Relaxed structures from a DFT study of these cases:
- the reaction Zn* + F* + HBr(g) → ZnBr* + HF(g) at a top Zn atom (originally bonded to 4 F and 1 O) on fluorinated wurtzite ZnO(10-10), with 11.9 F per nm²
- the reaction ZnBr* + F* → Zn vacancy + ZnFBr(g) at a top Zn atom (originally bonded to 4 F and 1 O) on fluorinated wurtzite ZnO(10-10), with 11.9 F per nm²
- the reaction Zn* + 2 F* → Zn vacancy + ZnF2(g) at a top Zn atom (originally bonded to 4 F and 1 O) on fluorinated wurtzite ZnO(10-10), with 11.9 F per nm²
- the reaction Zn* + 2 F* + HBr(g) → Zn vacancy + ZnFBr(g) + HF(g) at a top Zn atom (originally bonded to 4 F and 1 O) on fluorinated wurtzite ZnO(10-10), with 11.9 F per nm²
- the reaction Zn* + F* + SiBr4(g) → ZnBr* + SiFBr3(g) at a top Zn atom (originally bonded to 4 F and 1 O) on fluorinated wurtzite ZnO(10-10), with 11.9 F per nm²
- the reaction Zn* + 2 F* + SiBr4(g) → Zn vacancy + ZnFBr(g) + SiFBr3(g) at a top Zn atom (originally bonded to 4 F and 1 O) on fluorinated wurtzite ZnO(10-10), with 11.9 F per nm²
- a top Zn atom (originally bonded to 4 F and 1 O) carrying 1 Br (the surface has 1 F fewer) on fluorinated wurtzite ZnO(10-10), with 11.9 F per nm²

They can include metastable forms and reference structures, such as a clean host or a free molecule. Learned potentials proposed many of the starting structures, and made any amorphous part.

A slab (BrF31O48Zn64), relaxed in r2SCAN+rVV10 with the first 72 atoms held:
144
Lattice="12.232 0 0 -5.4269 10.9622 0 0 0 32.5" pbc="T T F"
F 7.604 2.604 6
F 3.189 5.344 6
F -1.225 8.085 6
F 6.592 10.825 6
F 5.708 0.108 6.566
F 1.293 2.848 6.566
F 9.11 5.589 6.566
F 4.696 8.329 6.566
Zn 0.763 1.065 7.164
Zn 8.58 3.806 7.164
Zn 4.166 6.546 7.164
Zn -0.249 9.287 7.164
Zn 6.806 1.475 7.353
Zn 2.391 4.216 7.353
Zn -2.023 6.957 7.353
Zn 5.794 9.697 7.353
O 2.419 0.333 7.753
O 10.237 3.073 7.753
O 5.822 5.814 7.753
O 1.407 8.554 7.753
F 8.484 0.379 7.923
F 4.069 3.119 7.923
F -0.345 5.86 7.923
F 7.472 8.6 7.923
O 11.643 0.29 8.563
Zn 10.093 1.431 8.645
O 7.228 3.031 8.563
Zn 5.678 4.171 8.645
O 2.813 5.771 8.563
Zn 1.264 6.912 8.645
O -1.601 8.512 8.563
Zn -3.151 9.652 8.645
Zn 3.641 1.34 8.679
Zn -0.774 4.081 8.679
Zn 7.043 6.822 8.679
Zn 2.629 9.562 8.679
F 5.519 0.695 8.988
F 1.105 3.436 8.988
F 8.922 6.176 8.988
F 4.507 8.917 8.988
Zn 12.2 0.006 10.413
Zn 7.785 2.747 10.413
Zn 3.371 5.487 10.413
Zn -1.044 8.228 10.413
O 9.46 1.704 10.505
O 5.045 4.444 10.505
O 0.63 7.185 10.505
O -3.784 9.925 10.505
O 3.331 1.725 10.573
O -1.083 4.466 10.573
O 6.734 7.206 10.573
O 2.319 9.947 10.573
Zn 6.114 0.017 10.766
Zn 1.699 2.757 10.766
Zn -2.716 5.498 10.766
Zn 5.102 8.238 10.766
Zn 9.171 0.023 11.44
Zn 10.832 2.724 11.447
Zn 4.756 2.763 11.44
Zn 0.342 5.504 11.44
Zn 6.417 5.465 11.447
Zn -4.073 8.244 11.44
Zn 2.002 8.205 11.447
Zn -2.412 10.946 11.447
O 0.27 1.677 11.48
O 6.446 1.766 11.519
O 8.087 4.417 11.48
O 2.031 4.507 11.519
O -2.384 7.247 11.519
O 3.673 7.158 11.48
O -0.742 9.898 11.48
O 5.433 9.988 11.519
O 2.48 0.296 13.341
O 8.662 0.385 13.31
Zn 0.797 1.331 13.348
O 10.297 3.03 13.345
O 4.248 3.13 13.308
O 5.895 5.776 13.346
O -0.164 5.871 13.311
Zn 4.208 6.801 13.343
O 1.465 8.519 13.337
O 7.66 8.6 13.311
Zn -0.215 9.554 13.347
Zn 6.984 1.405 13.373
Zn 8.615 4.069 13.352
Zn 2.572 4.151 13.375
Zn -1.842 6.893 13.376
Zn 5.987 9.629 13.371
Zn 2.908 9.591 14.04
Zn 3.907 1.383 14.059
Zn -0.508 4.121 14.055
Zn 7.347 6.839 14.057
O 5.546 0.344 14.215
O 1.133 3.086 14.207
O 8.984 5.806 14.232
O 4.546 8.56 14.192
O 11.675 0.335 14.332
O 7.257 3.07 14.325
O 2.842 5.821 14.328
O -1.566 8.56 14.334
Zn 9.995 1.365 14.424
Zn 5.585 4.108 14.424
Zn 1.167 6.856 14.418
Zn -3.245 9.591 14.422
F 3.291 2.047 15.835
F 6.749 7.535 15.824
F 2.293 10.216 15.833
F -1.049 4.743 15.869
Zn 1.415 2.732 16.106
Zn 9.31 5.432 16.146
Zn 4.872 8.179 16.078
Zn 0.421 10.931 16.107
Zn 0.085 0.065 16.185
Zn 7.883 2.806 16.186
Zn 3.468 5.551 16.183
Zn -0.935 8.298 16.189
O 9.407 1.633 16.273
O 4.995 4.39 16.261
O 0.631 7.174 16.27
O -3.8 9.887 16.271
F 6.269 1.742 16.881
F 1.841 4.506 16.893
F -2.554 7.241 16.864
F 5.272 9.956 16.853
O 0.199 1.728 17.048
O 7.974 4.489 16.987
O 3.655 7.205 17.043
O -0.787 9.943 17.071
Zn 9.006 0.057 17.444
Zn 4.598 2.84 17.471
Zn 0.252 5.677 17.519
Zn 8.01 8.323 17.471
Zn 6.346 5.203 17.643
Zn 2.016 7.973 17.63
Zn 10.758 2.351 17.679
Zn -2.445 10.661 17.666
F 3.501 1.482 18.267
F 6.893 6.973 18.26
F 2.453 9.733 18.288
F 9.877 1.065 18.831
F 5.409 3.975 18.815
F -3.405 9.441 18.824
Br -1.298 4.448 18.865
F 1.143 6.772 18.851

A slab (BrF31O48Zn64), relaxed in r2SCAN+rVV10 with the first 72 atoms held:
144
Lattice="12.232 0 0 -5.4269 10.9622 0 0 0 32.5" pbc="T T F"
F 7.604 2.604 6
F 3.189 5.344 6
F -1.225 8.085 6
F 6.592 10.825 6
F 5.708 0.108 6.566
F 1.293 2.848 6.566
F 9.11 5.589 6.566
F 4.696 8.329 6.566
Zn 0.763 1.065 7.164
Zn 8.58 3.806 7.164
Zn 4.166 6.546 7.164
Zn -0.249 9.287 7.164
Zn 6.806 1.475 7.353
Zn 2.391 4.216 7.353
Zn -2.023 6.957 7.353
Zn 5.794 9.697 7.353
O 2.419 0.333 7.753
O 10.237 3.073 7.753
O 5.822 5.814 7.753
O 1.407 8.554 7.753
F 8.484 0.379 7.923
F 4.069 3.119 7.923
F -0.345 5.86 7.923
F 7.472 8.6 7.923
O 11.643 0.29 8.563
Zn 10.093 1.431 8.645
O 7.228 3.031 8.563
Zn 5.678 4.171 8.645
O 2.813 5.771 8.563
Zn 1.264 6.912 8.645
O -1.601 8.512 8.563
Zn -3.151 9.652 8.645
Zn 3.641 1.34 8.679
Zn -0.774 4.081 8.679
Zn 7.043 6.822 8.679
Zn 2.629 9.562 8.679
F 5.519 0.695 8.988
F 1.105 3.436 8.988
F 8.922 6.176 8.988
F 4.507 8.917 8.988
Zn 12.2 0.006 10.413
Zn 7.785 2.747 10.413
Zn 3.371 5.487 10.413
Zn -1.044 8.228 10.413
O 9.46 1.704 10.505
O 5.045 4.444 10.505
O 0.63 7.185 10.505
O -3.784 9.925 10.505
O 3.331 1.725 10.573
O -1.083 4.466 10.573
O 6.734 7.206 10.573
O 2.319 9.947 10.573
Zn 6.114 0.017 10.766
Zn 1.699 2.757 10.766
Zn -2.716 5.498 10.766
Zn 5.102 8.238 10.766
Zn 9.171 0.023 11.44
Zn 10.832 2.724 11.447
Zn 4.756 2.763 11.44
Zn 0.342 5.504 11.44
Zn 6.417 5.465 11.447
Zn -4.073 8.244 11.44
Zn 2.002 8.205 11.447
Zn -2.412 10.946 11.447
O 0.27 1.677 11.48
O 6.446 1.766 11.519
O 8.087 4.417 11.48
O 2.031 4.507 11.519
O -2.384 7.247 11.519
O 3.673 7.158 11.48
O -0.742 9.898 11.48
O 5.433 9.988 11.519
O 2.48 0.296 13.341
O 8.662 0.385 13.31
Zn 0.797 1.33 13.347
O 10.297 3.03 13.345
O 4.248 3.13 13.308
O 5.896 5.776 13.347
O -0.164 5.871 13.311
Zn 4.208 6.801 13.343
O 1.466 8.519 13.337
O 7.66 8.6 13.311
Zn -0.215 9.554 13.347
Zn 6.984 1.405 13.373
Zn 8.614 4.069 13.352
Zn 2.572 4.151 13.375
Zn -1.842 6.893 13.376
Zn 5.988 9.628 13.371
Zn 2.908 9.591 14.041
Zn 3.907 1.384 14.059
Zn -0.508 4.121 14.055
Zn 7.348 6.839 14.058
O 5.546 0.344 14.215
O 1.133 3.086 14.207
O 8.984 5.806 14.232
O 4.546 8.559 14.192
O 11.675 0.335 14.332
O 7.257 3.07 14.325
O 2.842 5.821 14.329
O -1.566 8.56 14.334
Zn 9.995 1.366 14.424
Zn 5.585 4.108 14.424
Zn 1.166 6.855 14.418
Zn -3.245 9.591 14.422
F 3.29 2.046 15.835
F 6.748 7.537 15.824
F 2.293 10.218 15.833
F -1.049 4.742 15.869
Zn 1.414 2.731 16.105
Zn 9.31 5.431 16.146
Zn 4.871 8.179 16.078
Zn 0.421 10.931 16.108
Zn 0.085 0.065 16.185
Zn 7.883 2.806 16.186
Zn 3.466 5.551 16.184
Zn -0.935 8.297 16.189
O 9.408 1.633 16.273
O 4.994 4.39 16.261
O 0.63 7.173 16.27
O -3.799 9.887 16.27
F 6.269 1.742 16.881
F 1.841 4.505 16.894
F -2.554 7.241 16.864
F 5.272 9.956 16.853
O 0.198 1.728 17.048
O 7.972 4.489 16.985
O 3.654 7.206 17.044
O -0.786 9.942 17.072
Zn 9.005 0.056 17.443
Zn 4.597 2.84 17.472
Zn 0.251 5.676 17.519
Zn 8.009 8.322 17.471
Zn 6.344 5.203 17.642
Zn 2.015 7.972 17.631
Zn 10.757 2.351 17.679
Zn -2.445 10.66 17.665
F 3.501 1.481 18.267
F 6.892 6.973 18.259
F 2.453 9.732 18.288
F 9.879 1.062 18.83
F 5.407 3.976 18.815
F -3.406 9.441 18.823
Br -1.3 4.448 18.866
F 1.141 6.771 18.851

A slab (BrF31O48Zn64), relaxed in r2SCAN+rVV10 with the first 72 atoms held:
144
Lattice="12.232 0 0 -5.4269 10.9622 0 0 0 32.5" pbc="T T F"
F 7.604 2.604 6
F 3.189 5.344 6
F -1.225 8.085 6
F 6.592 10.825 6
F 5.708 0.108 6.566
F 1.293 2.848 6.566
F 9.11 5.589 6.566
F 4.696 8.329 6.566
Zn 0.763 1.065 7.164
Zn 8.58 3.806 7.164
Zn 4.166 6.546 7.164
Zn -0.249 9.287 7.164
Zn 6.806 1.475 7.353
Zn 2.391 4.216 7.353
Zn -2.023 6.957 7.353
Zn 5.794 9.697 7.353
O 2.419 0.333 7.753
O 10.237 3.073 7.753
O 5.822 5.814 7.753
O 1.407 8.554 7.753
F 8.484 0.379 7.923
F 4.069 3.119 7.923
F -0.345 5.86 7.923
F 7.472 8.6 7.923
O 11.643 0.29 8.563
Zn 10.093 1.431 8.645
O 7.228 3.031 8.563
Zn 5.678 4.171 8.645
O 2.813 5.771 8.563
Zn 1.264 6.912 8.645
O -1.601 8.512 8.563
Zn -3.151 9.652 8.645
Zn 3.641 1.34 8.679
Zn -0.774 4.081 8.679
Zn 7.043 6.822 8.679
Zn 2.629 9.562 8.679
F 5.519 0.695 8.988
F 1.105 3.436 8.988
F 8.922 6.176 8.988
F 4.507 8.917 8.988
Zn 12.2 0.006 10.413
Zn 7.785 2.747 10.413
Zn 3.371 5.487 10.413
Zn -1.044 8.228 10.413
O 9.46 1.704 10.505
O 5.045 4.444 10.505
O 0.63 7.185 10.505
O -3.784 9.925 10.505
O 3.331 1.725 10.573
O -1.083 4.466 10.573
O 6.734 7.206 10.573
O 2.319 9.947 10.573
Zn 6.114 0.017 10.766
Zn 1.699 2.757 10.766
Zn -2.716 5.498 10.766
Zn 5.102 8.238 10.766
Zn 9.171 0.023 11.44
Zn 10.832 2.724 11.447
Zn 4.756 2.763 11.44
Zn 0.342 5.504 11.44
Zn 6.417 5.465 11.447
Zn -4.073 8.244 11.44
Zn 2.002 8.205 11.447
Zn -2.412 10.946 11.447
O 0.27 1.677 11.48
O 6.446 1.766 11.519
O 8.087 4.417 11.48
O 2.031 4.507 11.519
O -2.384 7.247 11.519
O 3.673 7.158 11.48
O -0.742 9.898 11.48
O 5.433 9.988 11.519
O 2.483 0.291 13.344
O 8.663 0.39 13.307
Zn 0.799 1.325 13.347
O 10.298 3.038 13.343
O 4.25 3.13 13.307
Zn 8.612 4.069 13.348
O 5.882 5.776 13.341
O -0.162 5.874 13.306
Zn 4.197 6.807 13.348
O 1.468 8.515 13.34
O 7.657 8.61 13.309
Zn -0.216 9.547 13.349
Zn 6.986 1.412 13.375
Zn 2.572 4.15 13.375
Zn -1.841 6.891 13.377
Zn 5.978 9.628 13.374
Zn 3.915 1.378 14.05
Zn -0.498 4.122 14.045
Zn 7.317 6.858 14.05
Zn 2.903 9.598 14.045
O 5.551 0.341 14.208
O 1.135 3.081 14.21
O 8.954 5.821 14.21
O 4.54 8.561 14.208
O 11.677 0.333 14.332
O 7.257 3.078 14.335
O 2.844 5.816 14.335
O -1.557 8.549 14.348
Zn 10 1.366 14.415
Zn 5.578 4.112 14.426
Zn 1.167 6.853 14.428
Zn -3.236 9.582 14.425
F 3.321 2.059 15.828
F -1.083 4.832 15.818
F 6.718 7.523 15.83
F 2.299 10.25 15.824
Zn 1.438 2.704 16.105
Zn 9.252 5.448 16.109
Zn 4.839 8.186 16.104
Zn 0.427 10.929 16.104
Zn 0.087 0.048 16.182
Zn 7.894 2.803 16.189
Zn 3.46 5.548 16.195
Zn -0.92 8.274 16.211
O 9.436 1.652 16.261
O 5.009 4.405 16.27
O 0.633 7.13 16.287
O -3.799 9.865 16.27
F 6.276 1.744 16.876
F 1.834 4.487 16.883
F -2.547 7.219 16.884
F 5.275 9.957 16.874
O 0.236 1.697 17.059
O 8.027 4.459 17.051
O 3.612 7.207 17.059
O -0.788 9.939 17.058
Zn 9.032 0.103 17.458
Zn 4.606 2.838 17.469
Zn 0.147 5.567 17.467
Zn 8.013 8.312 17.474
Zn 10.803 2.398 17.654
Zn 6.373 5.18 17.655
Zn 1.979 7.947 17.686
Zn -2.444 10.651 17.664
F -0.979 4.181 18.226
F 3.505 1.475 18.258
F 6.905 6.958 18.263
F 2.51 9.741 18.264
F 9.855 1.195 18.827
F 5.418 3.961 18.821
F -3.404 9.435 18.826
Br 0.749 6.846 19.437

A slab (F30O48Zn63), relaxed in r2SCAN+rVV10 with the first 72 atoms held:
141
Lattice="12.232 0 0 -5.4269 10.9622 0 0 0 32.5" pbc="T T F"
F 7.604 2.604 6
F 3.189 5.344 6
F -1.225 8.085 6
F 6.592 10.825 6
F 5.708 0.108 6.566
F 1.293 2.848 6.566
F 9.11 5.589 6.566
F 4.696 8.329 6.566
Zn 0.763 1.065 7.164
Zn 8.58 3.806 7.164
Zn 4.166 6.546 7.164
Zn -0.249 9.287 7.164
Zn 6.806 1.475 7.353
Zn 2.391 4.216 7.353
Zn -2.023 6.957 7.353
Zn 5.794 9.697 7.353
O 2.419 0.333 7.753
O 10.237 3.073 7.753
O 5.822 5.814 7.753
O 1.407 8.554 7.753
F 8.484 0.379 7.923
F 4.069 3.119 7.923
F -0.345 5.86 7.923
F 7.472 8.6 7.923
O 11.643 0.29 8.563
Zn 10.093 1.431 8.645
O 7.228 3.031 8.563
Zn 5.678 4.171 8.645
O 2.813 5.771 8.563
Zn 1.264 6.912 8.645
O -1.601 8.512 8.563
Zn -3.151 9.652 8.645
Zn 3.641 1.34 8.679
Zn -0.774 4.081 8.679
Zn 7.043 6.822 8.679
Zn 2.629 9.562 8.679
F 5.519 0.695 8.988
F 1.105 3.436 8.988
F 8.922 6.176 8.988
F 4.507 8.917 8.988
Zn 12.2 0.006 10.413
Zn 7.785 2.747 10.413
Zn 3.371 5.487 10.413
Zn -1.044 8.228 10.413
O 9.46 1.704 10.505
O 5.045 4.444 10.505
O 0.63 7.185 10.505
O -3.784 9.925 10.505
O 3.331 1.725 10.573
O -1.083 4.466 10.573
O 6.734 7.206 10.573
O 2.319 9.947 10.573
Zn 6.114 0.017 10.766
Zn 1.699 2.757 10.766
Zn -2.716 5.498 10.766
Zn 5.102 8.238 10.766
Zn 9.171 0.023 11.44
Zn 10.832 2.724 11.447
Zn 4.756 2.763 11.44
Zn 0.342 5.504 11.44
Zn 6.417 5.465 11.447
Zn -4.073 8.244 11.44
Zn 2.002 8.205 11.447
Zn -2.412 10.946 11.447
O 0.27 1.677 11.48
O 6.446 1.766 11.519
O 8.087 4.417 11.48
O 2.031 4.507 11.519
O -2.384 7.247 11.519
O 3.673 7.158 11.48
O -0.742 9.898 11.48
O 5.433 9.988 11.519
O 2.481 0.309 13.328
O 8.627 0.344 13.281
O 10.309 3.044 13.323
O 4.233 3.134 13.306
Zn 8.618 4.052 13.342
O 5.89 5.806 13.328
O 1.488 8.541 13.325
O 7.66 8.603 13.309
Zn -0.195 9.565 13.345
Zn 0.811 1.364 13.36
Zn 6.982 1.4 13.377
Zn 2.561 4.145 13.388
O -0.193 5.818 13.376
Zn 4.205 6.837 13.357
Zn -1.856 6.884 13.37
Zn 5.97 9.627 13.372
Zn 3.94 1.369 14.049
Zn 7.341 6.847 14.053
O 5.558 0.33 14.217
Zn -0.536 4.081 14.191
O 8.981 5.796 14.247
Zn 1.22 6.851 14.248
O 4.542 8.574 14.215
O 11.698 0.337 14.327
Zn 9.99 1.327 14.298
O 1.142 3.102 14.275
O 7.232 3.095 14.291
O -1.566 8.552 14.315
Zn 2.865 9.641 14.25
Zn 5.568 4.135 14.393
O 2.849 5.817 14.361
Zn -3.256 9.617 14.394
F 3.324 1.896 15.833
F 6.785 7.554 15.832
O 2.298 10.072 16.042
O 9.293 1.622 16.065
F -1.285 4.25 16.082
Zn 9.249 5.389 16.129
F 0.7 7.425 16.143
Zn 4.926 8.218 16.101
Zn 0.546 10.91 16.124
Zn 0.125 0.075 16.184
Zn 1.513 2.755 16.183
Zn 7.77 2.807 16.168
O 5.111 4.479 16.234
Zn 3.521 5.586 16.23
Zn -1.085 8.407 16.185
O -3.753 9.893 16.268
F 6.15 1.808 16.846
F -2.512 7.185 16.843
F 5.32 9.997 16.887
O 0.205 1.763 17.03
O 3.622 7.272 17.03
F 2.464 4.152 17.1
O 8.091 4.386 17.14
O -0.733 9.961 17.112
Zn 10.681 2.358 17.23
Zn 2.224 8.505 17.226
Zn 8.912 0.115 17.382
Zn 4.455 2.955 17.451
Zn 8.051 8.335 17.473
Zn 6.426 5.148 17.675
Zn -2.392 10.716 17.679
F 6.985 6.944 18.247
F 3.431 1.533 18.298
F 9.715 1.422 18.612
F 2.644 9.79 18.601
F 5.347 4.022 18.81
F -3.326 9.43 18.809
